Relaxed point defects in N7Mg3Li15 (P3m1)

Each is one defect in a periodic cell, named by the atoms that it adds and removes. Nearby atoms may have rearranged, and its site needn't be the most stable one. Unless it was free, the lattice is the bulk crystal's, which may come from another functional.

Li in place of one N atom (Li106Mg21N48, charge -3, atomic moments summing to 1.3 μB), relaxed in r2SCAN:
175
Lattice="-7.0383 -6.0953 0 -8.7978 3.0477 0 0 0 -21.1791" pbc="T T T"
Mg -10.537 -4.048 -20.573
Mg -7.013 -4.041 -20.564
Mg -12.287 -0.993 -20.577
Mg -8.768 -0.994 -20.58
Mg -5.252 -0.995 -20.58
Mg -1.733 -0.996 -20.565
Mg -7.013 2.052 -20.564
Li -12.284 -3.024 -19.157
Li -8.771 -3.02 -19.16
Li -5.241 -3.02 -19.16
Li -10.522 0.018 -19.159
Li -7.002 0.018 -19.159
Li -3.497 0.019 -19.153
Li -7.008 -6.069 -19.144
N -10.538 -4.033 -18.405
N -7.009 -4.038 -18.399
N -12.271 -0.984 -18.413
N -8.759 -0.996 -18.412
N -5.237 -0.993 -18.398
N -1.722 -0.985 -18.392
N -7.003 2.057 -18.395
Mg -8.783 -5.043 -17.745
Mg -14.028 -1.992 -17.749
Mg -10.52 -2.004 -17.737
Mg -6.999 -2.003 -17.746
Mg -3.472 -2.008 -17.737
Mg -8.761 1.034 -17.75
Mg -5.244 1.041 -17.738
Li -10.518 -4.047 -16.311
Li -7.022 -4.03 -16.341
Li -12.273 -0.989 -16.319
Li -8.748 -0.974 -16.337
Li -5.224 -0.984 -16.32
Li -1.708 -0.985 -16.317
Li -7 2.071 -16.326
N -8.788 -5.019 -15.609
N -14.004 -1.977 -15.631
N -10.522 -1.987 -15.603
N -7.003 -1.987 -15.605
N -3.467 -2.016 -15.586
N -8.742 1.02 -15.612
N -5.216 1.036 -15.587
Mg -6.979 -6.029 -14.921
Mg -12.274 -3.014 -14.898
Mg -8.77 -2.981 -14.911
Mg -5.274 -3.026 -14.919
Mg -10.492 0.028 -14.889
Mg -6.971 0.047 -14.902
Mg -3.452 0 -14.867
Li -3.515 -2.18 -13.556
Li -8.806 -4.925 -13.471
Li -10.558 -2.001 -13.518
Li -7.016 -1.971 -13.539
Li -8.685 1.013 -13.487
Li -5.161 1.085 -13.532
Li -13.902 -1.922 -13.421
N -12.148 -3.051 -12.753
N -8.773 -2.902 -12.751
N -5.203 -2.913 -12.773
Li -1.889 -1.076 -12.657
Li -5.229 -0.996 -12.712
N -10.558 -0.014 -12.686
N -6.959 -0.025 -12.701
N -3.535 0.037 -12.659
Li -8.784 -0.961 -12.616
Li -10.469 -4.02 -12.514
Li -6.968 -3.785 -12.459
Li -6.788 1.984 -12.48
Li -12.33 -1.041 -12.369
Li -6.973 -6.004 -12.154
Li -10.517 -2.002 -11.383
Li -3.502 -1.907 -11.424
Li -5.078 0.794 -11.383
Li -7.013 -1.691 -11.321
Li -9.182 0.874 -11.183
Li -9.03 -5.402 -11.081
Li -14.139 -2.163 -10.796
Li -8.641 -3.152 -10.675
Li -12.193 -3.183 -10.572
Li -5.26 -2.941 -10.586
Li -7.128 0.441 -10.565
Li -10.859 -0.106 -10.261
Li -3.644 -0.153 -10.055
Li -8.985 2.746 -9.882
Li -7.108 -4.201 -9.438
N -7.133 -2.162 -9.36
N -3.683 -2.092 -9.365
Li -8.859 -1.144 -9.417
Li -10.581 -4.089 -9.309
N -10.652 -2.086 -9.32
Li -12.472 -1.1 -9.286
Li -5.44 -1.082 -9.258
N -5.326 0.939 -9.347
N -8.899 0.797 -9.169
Li -7.079 2.027 -9.212
N -8.933 -5.215 -9.073
Li -1.884 -1.166 -9.142
N -14.196 -2.119 -8.92
Li -5.451 -3.203 -8.279
Li -8.801 -3.136 -8.326
Li -7.224 -0.121 -8.314
Li -12.398 -3.026 -8.245
Li -10.435 -0.188 -8.133
Li -3.554 0.082 -8.018
Li -7.016 -5.894 -7.9
Li -3.625 -2.196 -7.346
Li -7.115 -2.114 -7.259
Li -5.467 1.01 -7.288
Li -10.587 -2.196 -7.245
Li -8.79 1.003 -7.208
Li -8.883 -5.004 -7.108
Li -13.968 -1.992 -7.037
N -8.822 -3.05 -6.19
N -5.292 -3.053 -6.152
Li -8.818 -1.016 -6.18
Li -5.296 -1.031 -6.205
Li -1.803 -1.035 -6.199
N -7.054 -0.004 -6.204
Li -10.603 -4.091 -6.079
Li -7.056 -4.069 -6.075
N -12.324 -3.059 -6.142
Li -12.29 -1.019 -6.082
N -10.572 -0.007 -6.141
N -3.546 -0.003 -6.072
Li -7.069 2.041 -6.081
N -0.042 -0.011 -5.986
Li -10.533 -2.015 -5.074
Li -7.032 -1.993 -5.088
Li -3.53 -1.977 -5.118
Li -5.261 0.965 -5.094
Li -8.793 -5.201 -4.986
Li -14.128 -2.039 -4.952
Li -8.873 1.042 -5.047
Li -12.294 -3.085 -4.109
Li -8.788 -3.073 -4.132
Li -5.265 -2.982 -4.109
Li -10.613 0.016 -4.1
Li -7.05 0.03 -4.122
Li -3.566 -0.028 -4.056
Li -8.806 3.002 -4.008
N -10.556 -2.033 -3.061
N -7.039 -2.027 -3.073
N -3.524 -2.032 -3.062
N -5.273 1.018 -3.058
N -8.789 -5.079 -3
Li -10.548 -4.062 -2.992
Li -7.028 -4.055 -2.998
N -14.071 -2.033 -2.991
Li -12.319 -1.021 -3.006
Li -8.803 -1.023 -3.04
Li -5.293 -1.008 -2.965
Li -1.765 -1.022 -2.959
N -8.792 1.012 -3.031
Li -7.026 2.031 -2.96
Li -5.252 -3.069 -1.971
Li -12.308 -3.018 -1.971
Li -8.783 -3.04 -1.981
Li -10.521 -0.016 -1.97
Li -7.069 -0.002 -1.977
Li -7.024 -6.052 -1.926
Li -3.496 0.032 -1.95
Li -8.783 -5.054 -0.882
Li -14.049 -2.023 -0.876
Li -10.535 -2.032 -0.898
Li -7.015 -2.028 -0.906
Li -3.496 -2.023 -0.911
Li -8.787 1.034 -0.893
Li -5.28 1.029 -0.91
N -15.811 -3.028 0.001
N -12.291 -3.03 -0.021
N -8.774 -3.028 -0.025
N -5.254 -3.027 -0.022
N -10.531 0.02 -0.025
N -7.01 0.021 -0.026
N -3.493 0.016 -0.014

Li in place of one Mg atom (Li241Mg47N112, charge -1), relaxed in r2SCAN:
400
Lattice="14.0765 0 0 7.0383 12.1906 0 0 0 21.1791" pbc="T T T"
N 0 0.001 0.006
N 3.52 0.001 0.008
N 7.038 -0.001 0.012
N 10.556 0.001 0.008
N 1.759 3.05 0.008
N 5.28 3.05 0.007
N 8.796 3.05 0.007
N 12.317 3.05 0.008
N 7.038 6.095 0.007
N 10.559 6.097 0.012
N 14.076 6.097 0.016
N 17.594 6.097 0.012
N 5.278 9.144 0.008
N 8.798 9.144 0.008
N 12.317 9.143 0.016
N 15.835 9.144 0.016
Mg 3.52 2.034 0.633
Mg 7.038 2.033 0.634
Mg 10.556 2.034 0.633
Mg 14.076 2.031 0.637
Mg 5.279 5.081 0.634
Mg 8.797 5.081 0.634
Mg 12.317 5.08 0.639
Mg 15.835 5.079 0.638
Mg 7.038 8.127 0.633
Mg 10.556 8.129 0.638
Mg 14.076 8.128 0.646
Mg 17.596 8.129 0.639
Mg 8.796 11.177 0.637
Mg 12.316 11.176 0.639
Mg 15.837 11.176 0.638
Mg 19.357 11.177 0.637
Li -0.001 0.001 2.072
Li 3.517 0.001 2.065
Li 7.038 0.001 2.069
Li 10.559 0.002 2.065
Li 1.758 3.047 2.065
Li 5.275 3.048 2.066
Li 8.8 3.047 2.066
Li 12.317 3.047 2.066
Li 7.038 6.099 2.066
Li 10.557 6.097 2.069
Li 14.076 6.088 2.079
Li 17.595 6.096 2.069
Li 5.279 9.146 2.066
Li 8.796 9.146 2.065
Li 12.309 9.148 2.079
Li 15.843 9.149 2.079
N 3.526 2.038 2.843
N 10.55 2.038 2.843
N 14.077 2.032 2.847
N 7.038 8.121 2.843
N 8.796 11.177 2.846
N 19.357 11.177 2.847
N 7.038 2.034 2.855
N 5.279 5.081 2.856
N 8.798 5.081 2.856
N 12.317 5.079 2.862
N 15.835 5.079 2.862
N 10.556 8.131 2.862
N 14.077 8.129 2.865
N 17.597 8.13 2.862
N 12.315 11.177 2.862
N 15.838 11.177 2.862
Mg 1.764 1.02 3.488
Mg 5.278 1.02 3.487
Mg 8.799 1.02 3.487
Mg 12.313 1.02 3.488
Mg 14.076 4.047 3.499
Mg 3.52 4.063 3.487
Mg 7.038 4.065 3.487
Mg 10.556 4.063 3.487
Mg 5.281 7.113 3.487
Mg 8.796 7.114 3.487
Mg 12.315 7.111 3.497
Mg 15.839 7.112 3.497
Mg 7.039 10.156 3.488
Mg 10.542 10.17 3.5
Mg 14.076 10.163 3.497
Mg 17.612 10.169 3.5
Li 3.511 2.029 4.907
Li 7.038 2.032 4.919
Li 10.565 2.029 4.908
Li 5.277 5.081 4.919
Li 8.798 5.082 4.919
Li 12.318 5.065 4.925
Li 15.832 5.067 4.924
Li 7.037 8.138 4.908
Li 10.547 8.139 4.924
Li 14.076 8.129 4.925
Li 17.609 8.138 4.925
Li 12.302 11.183 4.925
Li 15.85 11.181 4.924
Li 14.076 1.994 4.952
Li 8.763 11.197 4.952
Li 19.39 11.196 4.952
N 1.791 1.038 5.656
N 5.283 1.018 5.705
N 8.794 1.018 5.705
N 12.284 1.036 5.656
N 3.521 4.069 5.705
N 7.038 4.066 5.704
N 10.556 4.07 5.705
N 14.076 4.063 5.712
N 5.276 7.11 5.705
N 8.8 7.11 5.705
N 12.32 7.116 5.71
N 15.833 7.114 5.71
N 7.04 10.123 5.656
N 10.556 10.164 5.712
N 14.078 10.157 5.709
N 17.599 10.162 5.712
Li 0.001 0.003 5.974
Mg 5.276 3.048 6.346
Mg 8.802 3.048 6.346
Mg 7.038 6.102 6.346
Mg 10.561 6.1 6.345
Mg 17.592 6.099 6.345
Mg 14.078 12.188 6.345
Mg 3.499 0.022 6.359
Mg 10.577 0.02 6.357
Mg 1.766 3.024 6.357
Mg 12.31 3.022 6.359
Mg 14.075 6.089 6.352
Mg 15.844 9.147 6.352
Mg 5.307 9.153 6.36
Mg 8.774 9.152 6.357
Mg 12.311 9.151 6.352
Li 12.594 0.849 7.6
Li 1.475 0.863 7.6
Li 7.049 10.486 7.599
Li 5.291 1.014 7.726
Li 8.787 1.014 7.726
Li 14.076 4.041 7.726
Li 3.521 4.077 7.726
Li 7.038 4.066 7.72
Li 10.555 4.078 7.726
Li 5.269 7.104 7.726
Li 8.807 7.106 7.726
Li 12.323 7.122 7.727
Li 15.826 7.115 7.727
Li 10.536 10.174 7.726
Li 14.081 10.151 7.727
Li 17.617 10.173 7.726
Li 3.434 1.984 8.573
Li 10.645 1.984 8.573
N 5.267 3.042 8.612
N 8.811 3.043 8.612
N 12.334 3.076 8.631
N 15.814 3.071 8.63
N 7.038 6.112 8.612
N 10.561 6.102 8.603
N 14.076 6.107 8.628
N 17.589 6.098 8.603
Li 7.038 8.23 8.572
N 12.326 9.14 8.628
N 15.828 9.139 8.628
N 19.324 9.146 8.632
N 8.827 9.153 8.63
N 10.572 12.164 8.631
N 14.079 12.186 8.603
N 17.588 12.163 8.63
Li 7.04 2.025 8.687
Li 5.271 5.085 8.688
Li 8.806 5.087 8.688
Li 12.318 5.09 8.658
Li 15.832 5.085 8.665
Li 10.563 8.131 8.666
Li 14.077 8.129 8.687
Li 17.589 8.126 8.658
Li 12.324 11.172 8.658
Li 15.836 11.172 8.666
N 0 0.002 8.797
Li 14.07 2.062 8.769
Li 8.826 11.169 8.77
Li 19.335 11.157 8.768
Li 1.731 1.013 9.79
Li 5.218 1.029 9.805
Li 8.865 1.033 9.807
Li 12.336 0.995 9.79
Li 3.498 4 9.807
Li 10.579 4.007 9.805
Li 7.039 4.065 9.818
Li 14.067 4.115 9.815
Li 12.31 7.109 9.818
Li 15.844 7.109 9.818
Li 5.319 7.161 9.805
Li 8.751 7.165 9.807
Li 10.606 10.146 9.816
Li 17.56 10.127 9.816
Li 7.048 10.188 9.789
Li 14.076 10.169 9.818
Li 7.042 0.034 10.744
Li 3.545 6.078 10.744
Li 10.528 6.084 10.744
Li 0.001 0.001 10.82
Li 5.276 3.046 10.769
Li 8.802 3.05 10.769
Li 12.332 3.034 10.772
Li 15.812 3.043 10.774
Li 7.036 6.101 10.769
Li 14.078 6.122 10.785
Li 12.338 9.132 10.786
Li 15.815 9.134 10.785
Li 8.804 9.17 10.774
Li 19.362 9.166 10.773
Li 10.536 12.188 10.772
Li 17.613 12.175 10.774
N 1.764 1.023 11.818
N 5.277 1.025 11.793
N 8.794 1.023 11.794
N 12.311 1.019 11.818
N 3.526 4.067 11.794
N 7.038 4.066 11.79
N 10.553 4.061 11.793
N 14.079 4.067 11.801
N 5.285 7.111 11.793
N 8.796 7.108 11.794
N 12.319 7.113 11.798
N 15.835 7.115 11.798
N 7.041 10.155 11.818
N 10.558 10.159 11.801
N 14.076 10.159 11.798
N 17.594 10.162 11.801
Li 3.513 2.035 11.86
Li 7.036 2.038 11.867
Li 10.558 2.027 11.86
Li 14.074 2.03 11.884
Li 5.283 5.08 11.867
Li 8.794 5.077 11.867
Li 12.311 5.078 11.856
Li 15.842 5.081 11.86
Li 7.043 8.133 11.86
Li 10.554 8.123 11.86
Li 14.076 8.128 11.896
Li 17.601 8.125 11.855
Li 8.796 11.18 11.884
Li 12.317 11.183 11.856
Li 15.833 11.182 11.861
Li 19.359 11.176 11.884
Li 3.522 0.011 12.944
Li 7.038 0 12.932
Li 10.558 0.009 12.945
Li 1.765 3.045 12.945
Li 5.272 3.046 12.94
Li 8.804 3.045 12.94
Li 12.307 3.047 12.943
Li 7.038 6.104 12.94
Li 10.559 6.097 12.931
Li 14.073 6.08 12.949
Li 17.594 6.098 12.931
Li 5.285 9.137 12.944
Li 8.791 9.141 12.945
Li 15.852 9.15 12.949
Li 12.304 9.155 12.949
Li 0 0.002 12.969
Li 1.766 1.021 13.94
Li 5.282 1.018 13.933
Li 8.794 1.016 13.933
Li 12.311 1.021 13.94
Li 3.52 4.069 13.933
Li 7.038 4.065 13.928
Li 10.555 4.068 13.932
Li 14.074 4.056 13.934
Li 5.277 7.109 13.933
Li 8.801 7.11 13.933
Li 12.315 7.113 13.933
Li 15.837 7.11 13.932
Li 7.038 10.153 13.94
Li 10.55 10.167 13.934
Li 14.078 10.162 13.933
Li 17.605 10.164 13.934
N 3.52 0.001 14.945
N 7.039 0.001 14.937
N 10.557 0.001 14.946
N 1.76 3.049 14.946
N 5.279 3.049 14.939
N 8.797 3.049 14.939
N 12.316 3.05 14.944
N 3.518 6.096 14.937
N 7.038 6.096 14.939
N 10.557 6.097 14.937
N 14.076 6.097 14.945
N 5.278 9.143 14.944
N 8.798 9.144 14.946
N 12.317 9.144 14.945
N 15.836 9.143 14.945
N 0 0.001 14.957
Li 3.521 2.034 15.02
Li 7.04 2.034 15.017
Li 10.557 2.034 15.019
Li 14.077 2.033 15.024
Li 5.279 5.08 15.017
Li 8.798 5.081 15.016
Li 12.318 5.082 15.017
Li 15.835 5.08 15.017
Li 7.039 8.127 15.019
Li 10.558 8.131 15.017
Li 14.077 8.129 15.018
Li 17.596 8.129 15.017
Li 8.798 11.177 15.024
Li 12.318 11.176 15.017
Li 15.838 11.175 15.017
Li 19.356 11.176 15.024
Li 1.758 1.017 16.103
Li 5.279 1.016 16.098
Li 8.798 1.015 16.099
Li 12.318 1.015 16.103
Li 3.517 4.066 16.098
Li 7.038 4.065 16.096
Li 10.559 4.066 16.098
Li 14.076 4.068 16.101
Li 5.278 7.113 16.098
Li 8.8 7.114 16.098
Li 12.318 7.113 16.1
Li 15.835 7.113 16.1
Li 7.039 10.162 16.103
Li 10.56 10.159 16.101
Li 14.077 10.159 16.1
Li 17.593 10.158 16.101
Li 0 0.001 17.082
Li 3.52 0.002 17.078
Li 7.038 0.001 17.078
Li 10.557 0.001 17.079
Li 5.279 3.05 17.076
Li 8.797 3.049 17.076
Li 12.316 3.05 17.078
Li 15.836 3.05 17.079
Li 3.519 6.097 17.079
Li 7.038 6.096 17.076
Li 10.557 6.097 17.079
Li 14.076 6.098 17.082
Li 5.278 9.143 17.078
Li 8.799 9.144 17.079
Li 12.318 9.144 17.082
Li 15.835 9.143 17.082
N 1.76 1.018 18.096
N 5.279 1.017 18.093
N 8.797 1.017 18.093
N 12.316 1.018 18.096
N 3.519 4.066 18.093
N 7.038 4.065 18.09
N 10.557 4.066 18.093
N 14.076 4.066 18.096
N 5.278 7.113 18.093
N 8.799 7.113 18.093
N 12.317 7.113 18.097
N 15.836 7.113 18.097
N 7.038 10.16 18.096
N 10.558 10.16 18.096
N 14.076 10.16 18.097
N 17.595 10.16 18.096
Li 3.518 2.033 18.18
Li 7.037 2.032 18.179
Li 10.556 2.033 18.18
Li 14.075 2.033 18.181
Li 5.278 5.081 18.179
Li 8.797 5.081 18.179
Li 12.317 5.08 18.18
Li 15.835 5.081 18.181
Li 7.038 8.128 18.18
Li 10.557 8.129 18.181
Li 14.076 8.128 18.183
Li 17.595 8.128 18.18
Li 8.798 11.176 18.181
Li 12.316 11.175 18.18
Li 15.835 11.175 18.181
Li 19.354 11.175 18.181
Li -0.001 0.001 19.224
Li 3.518 0.001 19.224
Li 10.557 0.001 19.224
Li 5.278 3.049 19.223
Li 8.797 3.049 19.223
Li 12.317 3.048 19.224
Li 15.835 3.048 19.224
Li 7.038 6.096 19.223
Li 10.559 6.098 19.226
Li 14.076 6.096 19.229
Li 17.593 6.097 19.226
Li 5.278 9.144 19.224
Li 8.797 9.145 19.224
Li 12.316 9.144 19.229
Li 15.836 9.144 19.229
Li 14.076 12.189 19.226
Li 1.758 1.016 20.311
Li 5.277 1.015 20.312
Li 8.797 1.016 20.312
Li 12.317 1.016 20.311
Li 3.517 4.064 20.312
Li 7.037 4.064 20.31
Li 10.558 4.065 20.312
Li 14.076 4.062 20.314
Li 5.277 7.113 20.312
Li 8.798 7.113 20.312
Li 12.318 7.113 20.317
Li 15.833 7.113 20.317
Li 7.037 10.16 20.311
Li 10.555 10.161 20.314
Li 14.076 10.157 20.317
Li 17.596 10.16 20.314
